Relaxed structures: amorphous Al72Sr17Si11 oxide

A learned potential made each cell by melting and quenching, and DFT then relaxed it at 0 K.

A cell of the glass, with its volume free (Al30O60Si4Sr7), relaxed in r2SCAN+rVV10:
101
Lattice="10.8363 0 0 0 10.8363 0 0 0 10.8363" pbc="T T T"
O 2.061 0.648 0.007
Al 7.119 2.965 0.042
O 3.085 3.079 0.003
Al 6.268 0.019 0.102
Al 0.193 8.695 0.099
O 4.447 0.13 0.161
Al 0.379 0.937 0.23
O 9.151 8.46 0.341
O 2.129 8.738 0.277
O 0.48 6.845 0.366
Al 1.453 3.608 0.479
O 8.642 3.533 0.559
Al 5.54 5.729 0.553
O 6.383 1.638 0.823
Al 2.998 10.17 0.765
Al 7.592 7.892 0.886
O 10.702 10.275 0.95
O 0.274 2.453 1.118
O 6.921 9.548 1.186
Al 8.898 10.183 1.196
O 1.257 4.738 1.844
Al 9.462 2.823 1.954
Al 0.975 6.496 2.077
O 5.651 5.235 2.184
O 9.001 1.089 2.33
Sr 4.378 1.625 2.381
O 7.782 7.002 2.454
O 3.28 10.136 2.471
O 2.393 7.308 2.657
O 8.965 9.418 2.903
O 2.519 2.832 3.076
Al 7.127 5.38 3.076
O 8.237 3.997 3.155
O 10.545 6.822 3.209
Si 1.337 3.838 3.332
Al 9.141 7.747 3.409
O 10.602 3.271 3.543
Al 2.664 8.847 3.463
Al 8.849 0.104 3.794
Sr 3.955 5.668 3.949
Sr 6.315 8.792 4.131
O 5.632 2.413 4.304
O 1.634 4.989 4.383
O 1.291 9.376 4.436
O 7.241 0.084 4.49
O 3.984 8.345 4.547
Al 9.205 3.681 4.592
O 6.529 5.925 4.651
O 8.549 7.726 5.061
Al 6.95 1.648 5.162
O 9.953 10.776 5.162
O 8.662 2.173 5.361
Al 4.555 2.402 5.702
O 9.083 4.997 5.699
Si 0.451 9.901 5.674
Sr 0.309 6.329 5.752
Al 7.838 6.274 5.758
O 3.434 1.14 5.863
O 3.988 4.024 5.919
Al 3.746 8.244 6.262
Al 9.928 1.282 6.542
O 3.479 6.49 6.473
O 0.82 0.364 6.667
O 6.072 1.873 6.706
O 0.007 8.654 6.656
Si 3.225 4.954 6.993
O 2.466 9.131 7.026
O 5.213 8.773 7.076
Al 2.496 0.691 7.218
O 1.659 4.649 7.206
O 10.413 2.833 7.267
O 7.561 6.445 7.445
O 8.876 0.432 7.749
Al 1.206 8.504 8.063
Al 1.002 3.312 8.168
Sr 8.859 8.506 8.224
Sr 8.808 4.525 8.285
Al 6.129 1.505 8.391
O 2.171 2.057 8.404
O 4.01 4.79 8.393
O 10.249 6.395 8.396
Sr 5.525 6.664 8.445
O 3.522 0.055 8.505
Al 4.765 9.689 8.537
O 1.973 7.09 8.946
O 6.178 10.685 9.042
O 7.634 2.246 9.168
O 4.802 2.284 9.179
Si 8.866 1.038 9.26
O 0.159 9.159 9.251
Al 0.619 6.083 9.571
O 10.334 1.503 9.661
O 4.416 8.428 9.66
Al 3.327 1.359 9.768
Al 4.298 3.871 9.823
O 0.827 4.298 9.755
Al 3.103 7.497 10.293
O 5.944 4.263 10.432
O 8.29 0.109 10.463
O 6.658 6.876 10.712
O 3.903 5.982 10.801

A cell of the glass, with its volume free (Al28O59Si5Sr7), relaxed in r2SCAN+rVV10:
99
Lattice="10.7087 0 0 0 10.7087 0 0 0 10.7087" pbc="T T T"
Al 3.849 5.989 0.253
Si 0.001 8.202 0.353
Al 0.061 3.636 0.548
O 2.245 0.992 0.784
O 4.763 1.777 0.825
O 7.471 0.841 1.041
O 9.542 2.571 1.045
O 10.114 9.507 1.091
Al 5.181 3.51 1.19
Sr 3.085 9.452 1.237
O 0.43 7.006 1.349
Al 6.865 5.88 1.428
O 5.208 6.587 1.531
O 6.714 4.129 1.703
O 2.812 5.876 1.697
O 0.544 4.422 2.015
Al 3.134 1.78 2.067
Si 1.248 5.856 2.16
O 3.892 3.375 2.438
O 8.042 6.496 2.586
Al 7.751 0.573 2.707
Al 10.368 9.857 2.732
O 6.499 9.955 2.947
O 3.883 0.389 3.031
Al 4.166 6.744 2.957
O 2.99 8.008 3.148
Sr 8.87 3.903 3.172
O 9.298 0.294 3.405
O 1.923 1.864 3.381
O 1.299 9.898 3.359
O 10.21 8.312 3.622
O 1.171 6.275 3.694
O 6.933 1.677 3.812
Al 5.387 0.676 3.898
Al 1.36 8.068 3.907
Al 8.813 7.26 3.956
Al 3.833 3.757 4.154
O 4.49 5.421 4.162
O 5.455 7.761 4.197
Al 2.444 0.208 4.266
Si 6.438 9.069 4.376
O 4.723 2.269 4.737
O 7.075 4.249 4.823
O 7.898 8.554 4.789
Al 1.352 2.537 4.897
O 9.205 6.011 5.142
Al 6.417 2.724 5.202
O 10.444 3.14 5.17
O 2.517 3.81 5.293
O 5.861 10.306 5.284
Al 5.153 6.502 5.441
O 3.333 9.813 5.379
Sr 10.202 10.14 5.622
O 1.672 1.008 5.713
O 1.28 8.153 5.685
Sr 0.906 5.653 5.918
Al 7.921 5.21 6.035
Al 2.911 8.405 6.29
O 6.591 6.379 6.426
O 3.734 6.837 6.377
Sr 4.14 0.762 6.85
O 6.124 2.415 6.881
Al 9.991 2.996 6.879
O 8.434 3.816 7.066
O 9.75 1.273 7.25
O 0.531 3.977 7.671
O 9.865 9.409 7.942
O 3.137 8.74 8.065
Al 7.028 3.171 8.219
O 8.592 6.348 8.152
O 0.688 6.814 8.247
Sr 3.985 4.134 8.265
Al 6.758 6.492 8.265
O 6.252 4.794 8.377
Al 9.843 7.655 8.393
Si 10.041 0.277 8.529
O 6.153 8.077 8.697
O 0.82 0.59 9.04
O 3.554 1.702 9.127
Al 0.91 4.9 9.1
Al 2.186 7.511 9.13
Al 4.613 8.705 9.107
O 6.208 1.9 9.365
O 2.48 5.729 9.493
O 8.878 0.534 9.613
O 8.213 3.37 9.588
Al 8.559 5.139 9.659
Al 1.899 1.606 9.918
O 4.907 10.276 9.923
Si 4.907 1.227 10.004
O 1.361 3.285 10.116
O 9.497 7.824 10.088
O 10.231 5.015 10.205
O 3.8 7.643 10.238
O 1.355 8.573 10.271
O 7.375 6.136 10.47
Al 8.343 1.902 10.649
O 4.534 4.441 10.584
Sr 7.586 9.333 10.597

A cell of the glass, with its volume free (Al30O60Si4Sr7), relaxed in r2SCAN+rVV10:
101
Lattice="10.7399 0 0 0 10.7399 0 0 0 10.7399" pbc="T T T"
O 7.232 1.31 0.039
O 7.932 6.701 0.014
O 6.031 9.709 0.229
O 9.591 4.594 0.427
O 0.836 9.699 0.647
O 5.437 5.387 0.664
O 1.255 2.723 0.773
Al 4.047 4.403 0.837
Sr 9.364 0.747 0.877
Si 9.129 6.12 0.957
O 10.374 7.137 1.048
Si 2.89 7.124 1.218
O 4.147 8.078 1.415
Al 10.705 3.639 1.498
O 2.959 5.571 1.805
Al 5.353 9.263 1.76
O 4.254 3.036 1.871
Al 0.124 8.682 1.931
O 9.18 9.332 2.007
Sr 2.415 0.898 2.084
O 1.792 7.601 2.333
O 9.737 2.537 2.476
O 8.603 5.856 2.508
O 4.663 10.623 2.571
O 6.417 8.405 2.781
O 0.621 4.344 2.996
Al 1.544 5.811 3.19
Al 7.948 9.073 3.163
Si 4.59 2.975 3.42
O 0.688 9.584 3.535
Sr 7.654 3.757 3.614
O 5.903 2.071 3.734
Sr 4.83 6.905 3.83
O 7.423 10.663 3.836
Al 5.681 0.355 3.891
Al 9.358 6.453 3.979
O 0.269 6.93 3.966
O 3.311 2.271 4.092
Al 10.576 2.727 4.103
O 5.026 4.406 4.088
Al 1.574 8.205 4.291
O 0.934 1.325 4.404
O 8.444 7.9 4.43
O 2.576 6.13 4.598
O 3.227 8.735 4.55
O 9.062 2.306 4.932
O 9.168 5.181 5.139
Al 8.271 0.817 5.152
Al 0.381 10.509 5.186
O 5.086 10.53 5.435
Al 2.231 2.364 5.459
O 9.376 10.222 5.484
O 0.773 3.514 5.554
Al 5.009 4.311 5.91
Al 3.559 9.794 5.863
Al 8.566 8.731 5.972
O 1.003 8.888 5.977
O 6.627 3.73 6.205
O 3.28 3.892 6.234
O 5.165 6.076 6.202
O 2.656 0.609 6.265
Al 10.403 4.669 6.323
Al 2.471 5.506 6.255
O 7.091 0.9 6.422
O 0.805 6.022 6.647
O 7.051 8.832 6.759
Al 6.049 10.238 6.934
O 0.17 0.836 7.086
Sr 7.618 5.793 7.126
Al 0.314 7.679 7.091
O 9.338 7.712 7.115
O 4.35 8.894 7.234
Al 6.818 2.404 7.371
Al 4.684 7.126 7.523
O 3.036 6.445 7.745
Al 1.764 0.706 7.79
O 9.544 4.541 7.767
O 5.218 2.433 8.017
O 8.314 2.186 8.277
Al 9.772 1.197 8.403
O 2.31 2.125 8.627
O 6.155 10.531 8.682
O 0.679 7.819 8.812
O 5.826 6.934 8.874
O 1.948 10.148 8.876
Al 1.767 6.379 9.086
Al 4.006 2.367 9.209
Al 8.99 3.7 9.181
O 7.388 4.517 9.27
Sr 7.848 8.697 9.288
O 9.787 10.345 9.29
O 1.114 4.864 9.384
O 10.402 2.481 9.506
Sr 3.943 9.182 9.659
Al 0.573 9.437 9.668
Al 1.445 3.228 9.803
O 3.415 3.732 10.12
Al 6.516 5.762 10.129
Si 6.037 0.466 10.203
O 4.466 0.977 10.259
O 2.622 7.162 10.397

A cell of the glass, with its volume free (Al30O62Si5Sr7), relaxed in r2SCAN+rVV10:
104
Lattice="10.9916 0 0 0 10.9916 0 0 0 10.9916" pbc="T T T"
Al 9.499 1.438 0.071
O 7.721 1.848 0.182
O 9.018 10.607 0.181
Al 10.781 4.497 0.3
O 8.296 7.876 0.301
O 3.278 9.282 0.305
O 1.99 0.893 0.645
Al 7.733 9.549 0.555
O 4.756 0.982 1.023
O 0.487 9.619 1.008
Al 3.435 10.912 1.101
Al 6.538 4.867 1.402
Al 2.008 8.78 1.422
O 10.454 1.358 1.563
O 6.055 6.522 1.557
Sr 3.071 3.218 1.794
Al 0.884 0.245 1.933
O 10.684 4.31 2.03
O 1.574 7.318 2.206
Al 7.421 7.431 2.167
O 7.272 9.241 2.25
O 7.874 4.199 2.271
Sr 6.363 1.987 2.509
O 5.194 4.362 2.469
O 8.953 6.745 2.529
O 2.497 10.212 2.517
Al 9.285 5.071 2.87
Al 9.755 1.227 3.166
O 8.164 0.61 3.318
Al 5.28 5.986 3.292
O 1.48 2.408 3.442
Si 2.26 6.578 3.509
O 3.844 6.95 3.455
O 10.962 10.877 3.502
O 1.973 4.998 3.556
Sr 10.451 8.151 3.564
Al 0.431 3.939 3.716
O 6.66 6.988 3.809
Al 7.337 10.172 3.803
O 4.193 2.237 3.922
O 9.948 2.69 4.06
O 10.268 5.261 4.34
O 5.845 10.709 4.576
Al 2.613 1.914 4.66
O 1.704 7.525 4.723
Sr 3.853 9.212 4.831
O 8.081 9.08 4.934
Al 4.68 3.359 5.221
O 5.096 5.101 5.185
Al 0.372 10.83 5.232
Al 7.155 7.643 5.318
O 2.038 0.422 5.435
Al 10.032 2.463 5.8
O 10.931 9.221 5.782
O 6.022 2.477 5.909
O 3.121 3.058 6.014
Al 5.759 0.649 6.083
O 10.171 0.767 6.057
O 0.478 3.435 6.08
O 5.513 7.58 6.068
Al 1.23 8.166 6.308
O 8.092 6.767 6.448
Si 4.961 6.118 6.513
O 8.77 3.204 6.691
Sr 9.965 5.37 6.779
O 2.45 9.263 6.856
O 4.3 0.428 6.961
O 3.475 6.152 7.028
Al 1.792 3.101 7.147
O 7.169 0.627 7.16
Al 7.333 2.414 7.157
Sr 8.971 9.929 7.209
Al 2.624 0.017 7.298
O 0.778 6.828 7.287
O 5.953 5.604 7.791
O 1.64 1.52 7.888
Al 7.35 6.864 8.025
Al 2.17 6.306 8.169
O 7.164 8.624 8.209
O 1.93 4.436 8.39
O 6.918 2.892 8.756
O 4.628 9.266 8.78
O 8.647 6.346 9.051
O 2.389 10.562 9.13
Si 5.995 8.704 9.345
O 2.449 7.384 9.465
Al 3.082 8.972 9.507
Sr 5.443 0.972 9.566
Al 5.523 5.454 9.606
O 10.132 8.564 9.592
Al 1.672 1.083 9.735
O 3.01 2.39 9.826
Si 2.632 3.955 9.826
O 5.928 7.134 9.757
O 10.879 0.654 9.954
O 3.977 4.815 10.018
Al 7.834 3.292 10.185
Si 9.399 7.206 10.224
O 9.644 3.318 10.459
O 6.403 9.786 10.488
Al 10.528 9.971 10.547
O 6.679 4.576 10.674
O 10.395 6.148 10.892
O 1.511 4.177 10.966

A cell of the glass, with its volume free (Al30O60Si4Sr7), relaxed in r2SCAN+rVV10:
101
Lattice="10.9602 0 0 0 10.9602 0 0 0 10.9602" pbc="T T T"
O 5.257 9.675 0.04
Al 1.701 3.772 0.338
O 0.701 8.778 0.716
O 10.067 1.103 0.825
O 6.976 7.469 0.804
O 7.861 10.296 0.77
O 7.915 4.683 0.935
Al 0.813 0.81 0.96
O 0.519 4.648 1.248
Sr 5.764 0.936 1.275
O 1.815 2.242 1.294
O 5.256 4.842 1.677
Sr 3.159 8.596 1.763
Si 0.21 9.225 2.173
Al 6.965 4.784 2.341
O 2.47 5.901 2.438
O 9.634 9.396 2.449
O 1.006 10.718 2.4
Al 6.518 7.565 2.607
Si 1.041 5.146 2.702
O 4.18 2.295 2.79
O 4.807 7.288 2.81
O 7.675 0.899 2.917
Al 2.467 2.399 2.932
Al 4.152 5.695 2.882
O 6.748 9.224 3.012
Al 8.22 10.177 3.062
O 7.281 6.169 3.325
O 1.016 8.422 3.338
O 6.847 3.411 3.451
O 10.887 5.894 3.546
O 3.591 10.334 3.478
O 1.473 3.777 3.573
O 9.656 3.116 3.826
Al 8.157 2.256 3.871
Al 5.15 3.166 3.928
Al 1.99 10.672 4.043
O 1.666 1.509 4.234
O 4.33 4.661 4.268
Al 0.257 7.332 4.517
Al 0.198 2.646 4.606
O 8.465 10.238 4.86
Sr 5.603 10.332 4.899
O 9.59 7.621 5.038
Sr 8.624 5.411 5.303
O 5.118 2.303 5.46
O 7.755 1.875 5.597
O 1.525 10.041 5.563
O 10.332 1.451 5.765
O 1.278 6.691 5.791
Al 8.716 8.747 5.983
Al 8.882 0.469 6.096
Sr 3.118 3.561 6.092
O 0.53 3.641 6.168
O 6.915 8.75 6.298
Al 6.471 2.739 6.488
Al 0.737 5.37 6.8
O 6.779 4.418 6.857
O 9.946 10.03 6.887
Al 0.673 10.543 6.959
Al 10.662 2.426 7.265
O 10.162 5.581 7.499
Sr 2.734 7.703 7.624
O 8.006 0.155 7.678
O 8.918 8.015 7.699
O 0.761 1.18 7.832
O 2.189 5.172 7.752
O 5.393 6.799 7.767
Al 6.216 8.327 7.841
O 6.204 1.988 8.084
Al 5.808 5.181 8.147
O 9.201 2.654 8.179
O 4.763 9.292 8.236
O 1.739 9.975 8.278
O 4.483 4.034 8.392
Al 8.788 9.648 8.436
O 2.964 2.273 8.452
Al 7.855 1.612 8.617
Al 9.951 6.919 8.625
Al 2.113 0.729 8.948
Al 4.687 2.164 9.034
Al 2.666 4.024 8.977
O 0.46 7.802 9.058
O 7.232 8.944 9.243
O 3.941 0.412 9.518
O 1.049 3.521 9.718
Si 4.24 9.77 9.694
O 9.657 10.302 9.815
O 6.167 5.302 9.944
O 8.98 6.206 9.9
Al 1.16 9.196 9.953
O 2.989 8.83 10.172
O 7.972 1.448 10.334
Sr 9.661 3.811 10.443
O 1.407 0.112 10.473
O 5.197 2.627 10.654
O 3.208 4.491 10.694
Al 7.557 6.04 10.826
Si 8.955 0.281 10.945
Al 4.986 4.333 10.931
Al 6.908 9.037 10.951

A cell of the glass, with its volume free (Al28O59Si5Sr7), relaxed in r2SCAN+rVV10:
99
Lattice="10.7803 0 0 0 10.7803 0 0 0 10.7803" pbc="T T T"
Al 8.301 7.684 0.098
O 0.26 5.914 0.382
Sr 9.161 0.093 0.468
Al 7.006 5.03 0.586
O 1.604 8.522 0.74
Al 1.747 4.798 0.82
Al 5.772 9.131 0.808
O 8.366 6.114 0.881
O 2.914 6.156 0.952
O 4.521 7.971 1.175
O 7.467 8.712 1.267
O 4.384 1.542 1.54
O 3.063 3.665 1.517
Al 1.444 10.304 1.451
O 7.289 1.57 1.684
Al 9.917 5.334 1.685
O 9.224 3.718 1.754
O 1.705 1.325 2.019
O 6.426 4.226 2.02
Al 2.745 7.939 1.96
Si 3.042 2.192 2.207
O 5.795 10.072 2.268
O 10.626 10.128 2.333
Al 5.796 1.001 2.415
Al 7.749 3.107 2.394
O 0.874 4.574 2.401
O 2.705 9.64 2.579
Sr 4.363 5.032 3.153
O 10.04 6.272 3.237
Al 7.107 9.233 3.21
O 2.069 7.077 3.392
Sr 10.616 2.478 3.484
O 8.429 10.309 3.602
O 3.318 2.607 3.764
Al 0.965 5.695 3.791
Si 9.989 9.986 3.838
O 7.506 7.579 4.02
O 8.073 2.917 4.118
O 5.746 1.246 4.185
Al 9.161 7.105 4.484
O 10.15 8.568 4.653
O 6.049 9.438 4.743
O 0.084 0.203 4.777
O 4.731 6.931 4.789
Sr 2.073 9.288 4.81
Al 6.697 2.463 5.003
O 0.074 4.438 5.033
O 2.359 5.301 5.164
Al 3.053 1.856 5.292
Al 6.186 7.773 5.256
O 5.643 3.831 5.392
O 1.34 2.171 5.562
Al 5.402 10.769 5.64
O 3.665 0.315 5.685
Al 3.467 6.494 5.896
Al 1.554 3.927 6.023
O 9.307 6.358 6.09
Al 0.341 0.959 6.492
O 6.648 1.342 6.501
O 3.312 3.185 6.49
Al 9.87 4.75 6.518
O 9.547 1.66 6.648
Si 4.686 4.02 6.684
O 2.713 7.819 6.778
O 6.695 7.718 6.896
O 4.35 5.529 7.068
Al 8.269 0.815 7.325
O 5.442 10 7.372
O 0.514 10.196 7.413
O 0.586 4.283 7.484
O 8.597 4.187 7.648
Sr 9.817 8.271 7.661
O 8.136 10.01 7.939
O 5.511 3.495 7.982
Al 6.02 1.853 8.149
O 1.296 1.665 8.189
Sr 6.645 5.766 8.224
Al 6.737 8.928 8.23
Si 2.614 8.073 8.393
O 7.708 1.841 8.744
O 2.832 9.737 8.736
Al 4.508 10.33 8.82
Al 1.307 0.045 8.893
Al 0.799 3.202 8.927
O 1.152 7.625 8.903
Si 8.549 3.294 9.03
O 4.703 1.244 9.056
O 3.833 7.364 9.159
O 7.472 7.694 9.345
O 9.976 2.896 9.6
O 5.688 9.558 9.878
O 1.906 3.919 10.041
O 7.517 4.04 10.007
Sr 4.289 3.272 10.327
O 9.798 8.414 10.424
O 0.828 0.057 10.557
O 5.53 5.616 10.576
Al 0.532 7.563 10.584
Al 4.214 6.735 10.732
